Relaxed crystal structures

KBF4 (F-43m), relaxed in r2SCAN+rVV10:
{"group": "F-43m", "cell": {"a": 7.099}, "sites": [["K", "4a", 0, 0, 0], ["B", "4b", 0.5, 0.5, 0.5], ["F", "16e", 0.6136, 0.6136, 0.6136]]}

KB2F7 (C2), relaxed in r2SCAN+rVV10:
{"group": "C2", "cell": {"a": 9.312, "b": 4.578, "c": 7.194, "beta": 118.42}, "sites": [["K", "2b", 0, 0.5, 0.5], ["B", "4c", 0.104, 0.0778, 0.2134], ["F", "2a", 0, 0.2354, 0], ["F", "4c", 0.199, 0.2967, 0.3451], ["F", "4c", 0.1914, 0.8696, 0.1774], ["F", "4c", 0.9937, 0.9737, 0.2729]]}

KB2F7 (Cm), relaxed in r2SCAN+rVV10:
{"group": "Cm", "cell": {"a": 8.052, "b": 5.403, "c": 8.366, "beta": 130.78}, "sites": [["K", "2a", 0, 0, 0], ["B", "2a", 0.1938, 0, 0.7465], ["B", "2a", 0.8801, 0, 0.3129], ["F", "2a", 0.1256, 0, 0.529], ["F", "2a", 0.4192, 0, 0.8856], ["F", "4b", 0.1112, 0.2118, 0.7613], ["F", "2a", 0.7516, 0, 0.3628], ["F", "4b", 0.8691, 0.2104, 0.215]]}

KB2F7 (C2), relaxed in r2SCAN+rVV10:
{"group": "C2", "cell": {"a": 8.824, "b": 8.959, "c": 4.734, "beta": 122.34}, "sites": [["K", "2a", 0, 0, 0], ["B", "4c", 0.1804, 0.3815, 0.2539], ["F", "2a", 0, 0.4575, 0], ["F", "4c", 0.3073, 0.4813, 0.2868], ["F", "4c", 0.1836, 0.2492, 0.1151], ["F", "4c", 0.1828, 0.367, 0.5427]]}

KB2F7 (C2), relaxed in r2SCAN+rVV10:
{"group": "C2", "cell": {"a": 7.534, "b": 6.73, "c": 4.961, "beta": 93.82}, "sites": [["K", "2b", 0, 0.5, 0.5], ["B", "4c", 0.141, 0.0162, 0.8391], ["F", "2a", 0, 0.1261, 0], ["F", "4c", 0.1729, 0.1446, 0.6319], ["F", "4c", 0.0636, 0.8434, 0.7544], ["F", "4c", 0.2875, 0.9913, 0.0132]]}

KLiBe2F6 (P1), relaxed in r2SCAN+rVV10:
{"group": "P1", "cell": {"a": 4.491, "b": 5.595, "c": 5.373, "alpha": 113.6, "beta": 90.03, "gamma": 99.84}, "sites": [["K", "1a", 0.333, 0.298, 0.368], ["Li", "1a", -0.1814, 0.6786, -0.0363], ["Be", "1a", 0.0753, 0.8082, 0.5209], ["Be", "1a", 0.675, 0.0971, -0.1652], ["F", "1a", -0.0622, 0.0698, 0.6364], ["F", "1a", 0.1187, 0.731, 1.2221], ["F", "1a", 0.7733, 0.0379, 0.072], ["F", "1a", 0.5739, 0.3611, 0.9173], ["F", "1a", 0.8885, 0.5946, 0.5926], ["F", "1a", 0.3985, 0.8709, 0.6708]]}

KB2F7 (C2), relaxed in r2SCAN+rVV10:
{"group": "C2", "cell": {"a": 6.206, "b": 7.195, "c": 6.552, "beta": 98.15}, "sites": [["K", "2b", 0, 0.5, 0.5], ["B", "4c", 0.0167, 0.0327, 0.2163], ["F", "2a", 0, 0.1201, 0], ["F", "4c", 0.1207, 0.1691, 0.3404], ["F", "4c", 0.1416, -0.124, 0.2158], ["F", "4c", 0.809, -0.0006, 0.2492]]}

KBF4 (I-42m), relaxed in r2SCAN+rVV10:
{"group": "I-42m", "cell": {"a": 5.182, "c": 6.623}, "sites": [["K", "2a", 0, 0, 0], ["B", "2b", 0, 0, 0.5], ["F", "8i", 0.1555, 0.1555, 0.3767]]}

KB2F7 (C2), relaxed in r2SCAN:
{"group": "C2", "cell": {"a": 9.483, "b": 4.755, "c": 7.266, "beta": 118.82}, "sites": [["K", "2b", 0, 0.5, 0.5], ["B", "4c", 0.1017, 0.0632, 0.2157], ["F", "2a", 0, 0.2088, 0], ["F", "4c", 0.1927, 0.2788, 0.3436], ["F", "4c", 0.1906, 0.8624, 0.1863], ["F", "4c", 0.9927, 0.9635, 0.2726]]}
